Relaxed structures: I4/mmm ZrAl3(001) on I4/m Zr5Te4(110)

4 cells of ZrAl3(001) on 2 of Zr5Te4(110), with [010] along [001]; the film is strained by −3.1% and −4.4% in the plane and +2.2% along its normal. The learned potential PET-MAD placed the film on the substrate, for up to three pairs of terminations. DFT then relaxed up to 6 Å on each side of the interface, with the rest of the substrate held and the rest of the film rigid, and the same atoms of each slab alone.

The interface (48 Al, 16 Te and 36 Zr atoms), relaxed in r2SCAN+rVV10:
100
Lattice="3.8696 0 0 0 15.2794 0 0 0 44.8" pbc="T T F"
Te 3.868 1.68 7.146
Te 1.934 9.32 7.146
Zr 3.867 7.187 7.501
Zr 1.933 14.827 7.501
Te 1.934 5.065 7.927
Te 3.869 12.704 7.927
Zr 1.936 2.435 9.23
Zr 0.001 10.075 9.23
Zr 1.934 7.628 9.751
Zr 3.869 15.268 9.751
Zr 0.002 5.177 10.154
Zr 1.937 12.817 10.154
Te 0 2.544 11.458
Te 1.935 10.184 11.458
Zr 1.935 0.447 12.168
Te 1.935 5.884 12.246
Zr 0 8.086 12.168
Te 0 13.523 12.246
Te 1.935 1.756 14.797
Te 0 9.396 14.797
Zr 1.935 7.193 14.875
Zr 0 14.833 14.875
Te 3.818 5.083 15.537
Te 1.987 12.723 15.537
Zr 0.063 2.439 16.953
Zr 1.874 10.079 16.954
Zr 2.044 -0.002 17.336
Zr 3.763 7.638 17.336
Zr 1.838 5.091 17.703
Zr 0.099 12.731 17.703
Te 2.099 2.496 19.208
Te 3.708 10.135 19.208
Te 3.699 5.834 19.738
Te 2.108 13.474 19.739
Zr 0.198 0.413 19.943
Zr 1.74 8.052 19.944
Zr 2.839 2.36 22.357
Zr 2.98 9.998 22.356
Al 0.973 4.293 22.52
Zr 2.967 6.233 22.519
Al 0.976 11.931 22.52
Zr 2.853 13.872 22.518
Al 0.904 0.486 22.661
Al 1.046 8.126 22.663
Al 2.878 0.503 24.615
Al 0.954 2.409 24.581
Al 2.907 4.275 24.576
Al 0.995 6.187 24.618
Al 2.941 8.143 24.616
Al 0.996 10.049 24.581
Al 2.912 11.914 24.575
Al 0.955 13.826 24.618
Zr 2.904 2.391 26.708
Zr 2.918 6.206 26.691
Zr 2.917 10.031 26.708
Zr 2.902 13.846 26.691
Al 0.967 0.48 26.822
Al 0.975 4.297 26.819
Al 0.984 8.12 26.822
Al 0.975 11.937 26.819
Al 2.91 0.479 28.978
Al 0.975 2.389 28.976
Al 2.91 4.298 28.978
Al 0.975 6.209 28.976
Al 2.91 8.118 28.978
Al 0.975 10.029 28.976
Al 2.91 11.938 28.978
Al 0.975 13.848 28.976
Al 2.909 2.389 31.192
Al 2.909 6.208 31.192
Al 2.909 10.028 31.192
Al 2.909 13.848 31.192
Zr 0.975 0.479 31.252
Zr 0.975 4.299 31.252
Zr 0.975 8.119 31.252
Zr 0.975 11.939 31.252
Al 2.906 0.479 33.343
Al 0.974 2.389 33.345
Al 2.906 4.299 33.343
Al 0.974 6.209 33.345
Al 2.906 8.119 33.343
Al 0.974 10.029 33.345
Al 2.906 11.939 33.343
Al 0.974 13.848 33.345
Zr 0.971 0.479 35.448
Zr 0.971 4.299 35.448
Zr 0.971 8.119 35.448
Zr 0.971 11.939 35.448
Al 2.904 2.389 35.513
Al 2.904 6.209 35.513
Al 2.904 10.029 35.513
Al 2.904 13.848 35.513
Al 2.904 0.479 37.692
Al 0.971 2.39 37.693
Al 2.904 4.298 37.692
Al 0.971 6.21 37.693
Al 2.904 8.118 37.692
Al 0.971 10.029 37.693
Al 2.904 11.938 37.692
Al 0.971 13.849 37.693

The strained slab of I4/mmm ZrAl3(001) alone (48 Al and 16 Zr atoms), relaxed in r2SCAN+rVV10:
64
Lattice="3.8696 0 0 0 15.2794 0 0 0 28.8" pbc="T T F"
Al 0.979 0.478 6.701
Al 0.979 4.298 6.701
Al 0.979 8.118 6.701
Al 0.979 11.938 6.701
Zr 2.913 2.388 6.893
Zr 2.913 6.208 6.893
Zr 2.913 10.028 6.893
Zr 2.913 13.848 6.893
Al 2.913 0.478 8.899
Al 0.978 2.388 8.9
Al 2.913 4.298 8.899
Al 0.978 6.208 8.9
Al 2.913 8.118 8.899
Al 0.978 10.027 8.9
Al 2.913 11.938 8.899
Al 0.978 13.847 8.9
Zr 2.913 2.388 10.975
Zr 2.913 6.208 10.975
Zr 2.913 10.028 10.975
Zr 2.913 13.848 10.975
Al 0.978 0.478 11.088
Al 0.978 4.298 11.088
Al 0.978 8.118 11.088
Al 0.978 11.938 11.088
Al 2.913 0.478 13.266
Al 0.978 2.388 13.264
Al 2.913 4.298 13.266
Al 0.978 6.208 13.264
Al 2.913 8.117 13.266
Al 0.978 10.028 13.264
Al 2.913 11.937 13.266
Al 0.978 13.848 13.264
Zr 0.978 0.478 15.539
Al 2.912 2.388 15.479
Zr 0.978 4.298 15.539
Al 2.912 6.208 15.479
Zr 0.978 8.118 15.539
Al 2.912 10.028 15.479
Zr 0.978 11.938 15.539
Al 2.912 13.847 15.479
Al 2.909 0.478 17.631
Al 0.977 2.388 17.633
Al 2.909 4.298 17.631
Al 0.977 6.208 17.633
Al 2.909 8.118 17.631
Al 0.977 10.028 17.633
Al 2.909 11.938 17.631
Al 0.977 13.848 17.633
Zr 0.974 0.478 19.736
Zr 0.974 4.298 19.736
Zr 0.974 8.118 19.736
Zr 0.974 11.938 19.736
Al 2.907 2.388 19.801
Al 2.907 6.208 19.801
Al 2.907 10.028 19.801
Al 2.907 13.848 19.801
Al 2.907 0.478 21.979
Al 0.974 2.389 21.981
Al 2.907 4.298 21.979
Al 0.974 6.209 21.981
Al 2.907 8.117 21.979
Al 0.974 10.029 21.981
Al 2.907 11.937 21.979
Al 0.974 13.848 21.981

The interface (48 Al, 16 Te and 36 Zr atoms), relaxed in r2SCAN+rVV10:
100
Lattice="3.8696 0 0 0 15.2794 0 0 0 44.8" pbc="T T F"
Te 3.868 1.68 7.184
Te 1.934 9.32 7.184
Zr 3.867 7.187 7.539
Zr 1.933 14.827 7.539
Te 1.934 5.065 7.965
Te 3.869 12.704 7.965
Zr 1.936 2.435 9.268
Zr 0.001 10.075 9.268
Zr 1.934 7.628 9.789
Zr 3.869 15.268 9.789
Zr 0.002 5.177 10.192
Zr 1.937 12.817 10.192
Te 0 2.544 11.496
Te 1.935 10.184 11.496
Zr 1.935 0.447 12.207
Zr 0 8.086 12.207
Te 1.935 5.884 12.284
Te 0 13.523 12.284
Te 1.935 1.756 14.835
Te 0 9.396 14.835
Zr 1.935 7.193 14.913
Zr 0 14.833 14.913
Te 3.812 5.095 15.605
Te 1.992 12.735 15.604
Zr 0.088 2.459 16.963
Zr 1.845 10.099 16.963
Zr 2.062 0.006 17.387
Zr 3.741 7.646 17.388
Zr 1.82 5.152 17.787
Zr 0.112 12.792 17.785
Te 2.113 2.523 19.163
Te 3.689 10.164 19.162
Te 3.658 5.879 19.861
Te 2.143 13.518 19.858
Zr 0.35 0.48 20.082
Zr 1.581 8.12 20.081
Al 0.881 2.53 22.433
Al 1.044 10.171 22.433
Al 2.759 0.637 22.475
Al 1.073 6.377 22.538
Al 3.036 8.278 22.477
Al 0.853 14.016 22.538
Al 2.907 4.446 22.561
Al 2.888 12.086 22.561
Al 0.911 0.632 24.637
Al 0.971 4.438 24.622
Al 1.014 8.272 24.637
Al 0.954 12.078 24.623
Zr 2.865 2.54 24.747
Zr 2.93 10.18 24.748
Zr 2.951 6.349 24.75
Zr 2.844 13.989 24.753
Al 2.881 0.623 26.839
Al 0.953 2.536 26.84
Al 2.902 4.443 26.844
Al 0.98 6.35 26.843
Al 2.913 8.263 26.839
Al 0.972 10.175 26.84
Al 2.892 12.083 26.845
Al 0.945 13.99 26.843
Zr 2.897 2.533 28.936
Zr 2.897 6.353 28.936
Zr 2.897 10.173 28.936
Zr 2.897 13.992 28.936
Al 0.962 0.622 29.001
Al 0.962 4.442 29.001
Al 0.962 8.262 29.001
Al 0.962 12.082 29.001
Al 2.898 0.622 31.211
Al 0.963 2.533 31.209
Al 2.898 4.442 31.211
Al 0.963 6.353 31.209
Al 2.898 8.262 31.211
Al 0.963 10.172 31.209
Al 2.898 12.082 31.211
Al 0.963 13.992 31.209
Al 2.898 2.531 33.355
Al 2.898 6.351 33.355
Al 2.898 10.171 33.355
Al 2.898 13.99 33.355
Zr 0.965 0.622 33.496
Zr 0.965 4.441 33.496
Zr 0.965 8.261 33.496
Zr 0.965 12.081 33.496
Al 2.899 0.623 35.559
Al 0.962 2.532 35.557
Al 2.899 4.443 35.559
Al 0.962 6.352 35.557
Al 2.899 8.263 35.559
Al 0.962 10.172 35.557
Al 2.899 12.082 35.559
Al 0.962 13.992 35.557
Zr 0.961 0.621 37.561
Zr 0.961 4.441 37.561
Zr 0.961 8.261 37.561
Zr 0.961 12.081 37.561
Al 2.896 2.533 37.658
Al 2.896 6.353 37.658
Al 2.896 10.172 37.658
Al 2.896 13.992 37.658

The strained slab of I4/mmm ZrAl3(001) alone (48 Al and 16 Zr atoms), relaxed in r2SCAN+rVV10:
64
Lattice="3.8696 0 0 0 15.2794 0 0 0 28.8" pbc="T T F"
Al 2.897 0.609 6.879
Al 0.963 2.519 6.875
Al 2.897 4.429 6.879
Al 0.963 6.339 6.875
Al 2.897 8.249 6.879
Al 0.963 10.159 6.875
Al 2.897 12.069 6.879
Al 0.963 13.978 6.875
Al 0.963 0.609 9.015
Al 0.963 4.429 9.015
Al 0.963 8.249 9.015
Al 0.963 12.069 9.015
Zr 2.897 2.519 9.056
Zr 2.897 6.339 9.056
Zr 2.897 10.159 9.056
Zr 2.897 13.979 9.056
Al 2.898 0.609 11.174
Al 0.963 2.519 11.175
Al 2.898 4.429 11.174
Al 0.963 6.339 11.175
Al 2.898 8.249 11.174
Al 0.963 10.159 11.175
Al 2.898 12.069 11.174
Al 0.963 13.979 11.175
Al 0.963 0.609 13.324
Zr 2.898 2.519 13.259
Al 0.963 4.428 13.324
Zr 2.898 6.339 13.259
Al 0.963 8.248 13.324
Zr 2.898 10.159 13.259
Al 0.963 12.068 13.324
Zr 2.898 13.979 13.259
Al 2.899 0.609 15.535
Al 0.964 2.519 15.533
Al 2.899 4.428 15.535
Al 0.964 6.339 15.533
Al 2.899 8.248 15.535
Al 0.964 10.159 15.533
Al 2.899 12.068 15.535
Al 0.964 13.978 15.533
Al 2.899 2.517 17.679
Al 2.899 6.337 17.679
Al 2.899 10.157 17.679
Al 2.899 13.977 17.679
Zr 0.966 0.608 17.82
Zr 0.966 4.428 17.82
Zr 0.966 8.247 17.82
Zr 0.966 12.067 17.82
Al 2.9 0.609 19.883
Al 0.963 2.518 19.881
Al 2.9 4.429 19.883
Al 0.963 6.338 19.881
Al 2.9 8.249 19.883
Al 0.963 10.158 19.881
Al 2.9 12.069 19.883
Al 0.963 13.978 19.881
Zr 0.962 0.607 21.884
Zr 0.962 4.427 21.884
Zr 0.962 8.247 21.884
Zr 0.962 12.067 21.884
Al 2.897 2.519 21.982
Al 2.897 6.339 21.982
Al 2.897 10.159 21.982
Al 2.897 13.979 21.982
